Relaxed crystal structures

Cu9Ge (P4/mmm), relaxed in r2SCAN:
{"group": "P4/mmm", "cell": {"a": 2.547, "c": 19.065}, "sites": [["Cu", "1a", 0, 0, 0], ["Cu", "2g", 0, 0, 0.1857], ["Cu", "2g", 0, 0, 0.3716], ["Cu", "2h", 0.5, 0.5, 0.0929], ["Cu", "2h", 0.5, 0.5, 0.2791], ["Ge", "1b", 0, 0, 0.5]]}

Cu9Ge (P-1), relaxed in r2SCAN:
{"group": "P-1", "cell": {"a": 5.704, "b": 5.729, "c": 4.419, "alpha": 74.96, "beta": 58.95, "gamma": 89.97}, "sites": [["Ge", "1a", 0, 0, 0], ["Cu", "2i", 0.4012, 0.203, -0.0047], ["Cu", "2i", 0.7977, 0.3997, 0.0012], ["Cu", "1f", 0.5, 0, 0.5], ["Cu", "2i", 0.8986, 0.2035, 0.4993], ["Cu", "2i", 0.302, 0.4031, 0.4949]]}

Cu9Ge (P21/m), relaxed in r2SCAN:
{"group": "P2_1/m", "cell": {"a": 6.757, "b": 4.17, "c": 8.839, "beta": 109.04}, "sites": [["Ge", "2e", 0.0989, 0.25, 0.8158], ["Cu", "2e", 0.4987, 0.25, 0.9149], ["Cu", "2e", 0.8981, 0.25, 0.0156], ["Cu", "2e", 0.3049, 0.25, 0.1186], ["Cu", "2e", 0.699, 0.25, 0.2185], ["Cu", "2e", 0.1031, 0.25, 0.3181], ["Cu", "2e", 0.5, 0.25, 0.417], ["Cu", "2e", 0.8981, 0.25, 0.5171], ["Cu", "2e", 0.301, 0.25, 0.6139], ["Cu", "2e", 0.6961, 0.25, 0.7158]]}

Cu9Ge (P1), relaxed in r2SCAN:
{"group": "P1", "cell": {"a": 4.426, "b": 4.435, "c": 20.877, "alpha": 92.09, "beta": 85.82, "gamma": 120.14}, "sites": [["Ge", "1a", 0, 0, 0], ["Cu", "1a", 0.3335, 0.6667, -0.0004], ["Cu", "1a", 0.6664, 0.333, -0.0001], ["Cu", "1a", 0.299, -0.0018, 0.1009], ["Cu", "1a", 0.6323, 0.6644, 0.1008], ["Cu", "1a", 0.9652, 0.3313, 0.1008], ["Cu", "1a", 0.9321, 0.0008, 0.202], ["Ge", "1a", 0.2654, 0.6675, 0.2018], ["Cu", "1a", 0.5991, 0.3343, 0.2016], ["Cu", "1a", 0.2311, -0.0006, 0.3027], ["Cu", "1a", 0.5648, 0.6661, 0.3028], ["Cu", "1a", 0.8982, 0.3323, 0.3027], ["Cu", "1a", 0.8653, 0.0023, 0.4037], ["Cu", "1a", 0.1981, 0.6685, 0.4041], ["Ge", "1a", 0.5321, 0.3355, 0.4034], ["Cu", "1a", 0.1648, 0.0015, 0.505], ["Cu", "1a", 0.4983, 0.6693, 0.5051], ["Cu", "1a", 0.8323, 0.3354, 0.5053], ["Cu", "1a", 0.4653, 0.0009, 0.6033], ["Cu", "1a", 0.7994, 0.6685, 0.6032], ["Cu", "1a", 0.1322, 0.3342, 0.6033], ["Cu", "1a", 0.7652, 0.0002, 0.7018], ["Cu", "1a", 0.0991, 0.6662, 0.7018], ["Cu", "1a", 0.433, 0.3339, 0.7017], ["Cu", "1a", 0.0663, -0.001, 0.7997], ["Cu", "1a", 0.399, 0.6654, 0.8004], ["Cu", "1a", 0.7324, 0.3322, 0.8005], ["Cu", "1a", 0.3665, -0.0024, 0.8984], ["Cu", "1a", 0.6992, 0.6643, 0.8983], ["Cu", "1a", 0.0331, 0.3316, 0.8984]]}

Cu9Ge (P-1), relaxed in r2SCAN:
{"group": "P-1", "cell": {"a": 6.743, "b": 8.83, "c": 4.904, "alpha": 116.9, "beta": 113.19, "gamma": 71.07}, "sites": [["Ge", "2i", 0.1495, 0.2344, 0.2511], ["Cu", "2i", 0.5509, 0.1346, 0.2519], ["Cu", "2i", 0.9489, 0.0337, 0.2535], ["Cu", "2i", 0.3506, 0.9325, 0.2503], ["Cu", "2i", 0.7474, 0.8349, 0.2497], ["Cu", "2i", 0.1522, 0.7331, 0.2502], ["Cu", "2i", 0.548, 0.632, 0.2469], ["Cu", "2i", 0.9487, 0.5337, 0.248], ["Cu", "2i", 0.3506, 0.435, 0.2493], ["Cu", "2i", 0.7461, 0.3328, 0.2494]]}

Cu9Ge (P-1), relaxed in r2SCAN:
{"group": "P-1", "cell": {"a": 6.747, "b": 8.842, "c": 6.432, "alpha": 76.92, "beta": 85.84, "gamma": 71.01}, "sites": [["Ge", "1a", 0, 0, 0], ["Cu", "2i", 0.4017, 0.9007, 0.0006], ["Cu", "2i", 0.7997, 0.7984, 0.0021], ["Cu", "2i", 0.2036, 0.6995, 0.001], ["Cu", "2i", 0.5983, 0.5994, 0.002], ["Cu", "1c", 0, 0.5, 0], ["Ge", "2i", 0.1995, 0.3119, 0.3329], ["Cu", "2i", 0.5999, 0.2115, 0.3347], ["Cu", "2i", -0.0022, 0.1103, 0.3354], ["Cu", "2i", 0.4004, 0.0104, 0.3329], ["Cu", "2i", 0.7974, 0.9124, 0.3339], ["Cu", "2i", 0.2022, 0.8102, 0.335], ["Cu", "2i", 0.5988, 0.711, 0.33], ["Cu", "2i", -0.0007, 0.6119, 0.3323], ["Cu", "2i", 0.4009, 0.5124, 0.3333], ["Cu", "2i", 0.7967, 0.4108, 0.3314]]}

Cu9Ge (P-1), relaxed in r2SCAN:
{"group": "P-1", "cell": {"a": 4.414, "b": 12.762, "c": 6.089, "alpha": 129.03, "beta": 111.33, "gamma": 90.01}, "sites": [["Ge", "2i", 0.0398, 0.2257, 0.2509], ["Cu", "2i", 0.5403, 0.3267, 0.2497], ["Cu", "2i", 0.0398, 0.4246, 0.2462], ["Cu", "2i", 0.5397, 0.5234, 0.2474], ["Cu", "2i", 0.0394, 0.6228, 0.244], ["Cu", "2i", 0.5418, 0.7242, 0.2482], ["Cu", "2i", 0.0442, 0.826, 0.2527], ["Cu", "2i", 0.5438, 0.926, 0.2535], ["Cu", "2i", 0.0419, 0.0258, 0.2544], ["Cu", "2i", 0.5419, 0.1255, 0.2533]]}

Cu3Ge (Pmmn), no spin, relaxed in r2SCAN:
{"group": "Pmmn", "origin": 2, "cell": {"a": 5.237, "b": 4.173, "c": 4.527}, "sites": [["Ge", "2a", 0.25, 0.25, 0.3247], ["Cu", "2b", 0.25, 0.75, 0.6647], ["Cu", "4f", -0.0014, 0.25, 0.8362]]}

Cu9Ge (R-3), relaxed in r2SCAN:
{"group": "R-3", "cell": {"a": 6.746, "c": 62.782}, "sites": [["Ge", "3a", 0, 0, 0], ["Cu", "18f", 0.4301, 0.1451, -0.0001], ["Ge", "6c", 0, 0, 0.2998], ["Cu", "18f", 0.4307, 0.1424, 0.2996], ["Cu", "18f", 0.5686, 0.8539, 0.2997], ["Cu", "6c", 0, 0, 0.0668], ["Cu", "18f", 0.4268, 0.1437, 0.0668], ["Cu", "18f", 0.5731, 0.8557, 0.0667], ["Ge", "6c", 0, 0, 0.4334], ["Cu", "18f", 0.4307, 0.1427, 0.4332], ["Cu", "18f", 0.5684, 0.854, 0.4332], ["Ge", "6c", 0, 0, 0.1334], ["Cu", "18f", 0.4317, 0.146, 0.1336], ["Cu", "18f", 0.5696, 0.8574, 0.1336], ["Cu", "3b", 0, 0, 0.5], ["Cu", "18f", 0.4267, 0.1439, 0.5]]}

Cu9Ge (P2/c), no spin, relaxed in r2SCAN:
{"group": "P2/c", "cell": {"a": 6.573, "b": 4.426, "c": 8.727, "beta": 111.94}, "sites": [["Ge", "2e", 0, 0.0869, 0.25], ["Cu", "4g", 0.8987, 0.5854, 0.35], ["Cu", "4g", 0.7962, 0.0865, 0.4489], ["Cu", "4g", 0.6964, 0.5838, 0.5471], ["Cu", "4g", 0.5979, 0.0837, 0.6496], ["Cu", "2f", 0.5, 0.4198, 0.25]]}

Cu9Ge (C2), relaxed in r2SCAN:
{"group": "C2", "cell": {"a": 12.778, "b": 4.409, "c": 4.908, "beta": 121.58}, "sites": [["Ge", "2a", 0, 0, 0], ["Cu", "4c", 0.1016, 0.5007, -0.0021], ["Cu", "4c", 0.2016, 0.0007, 0.0013], ["Cu", "2b", 0, 0.8324, 0.5], ["Cu", "4c", 0.1011, 0.3344, 0.5011], ["Cu", "4c", 0.2001, 0.834, 0.5013]]}

Cu9Ge (P-1), relaxed in r2SCAN:
{"group": "P-1", "cell": {"a": 4.41, "b": 6.757, "c": 8.865, "alpha": 102.59, "beta": 99.53, "gamma": 108.87}, "sites": [["Cu", "2i", 0.003, 0.2542, 0.129], ["Cu", "2i", 0.0676, 0.5491, 0.3768], ["Cu", "2i", 0.1317, 0.8471, 0.6221], ["Cu", "2i", 0.1978, 0.6494, 0.127], ["Cu", "2i", 0.2676, 0.9518, 0.3787], ["Cu", "2i", 0.3356, 0.2516, 0.6226], ["Cu", "2i", 0.401, 0.5521, 0.8718], ["Cu", "2i", 0.4049, 0.0523, 0.1283], ["Cu", "2i", 0.4699, 0.3519, 0.3774], ["Ge", "2i", 0.2026, 0.1533, 0.8734]]}
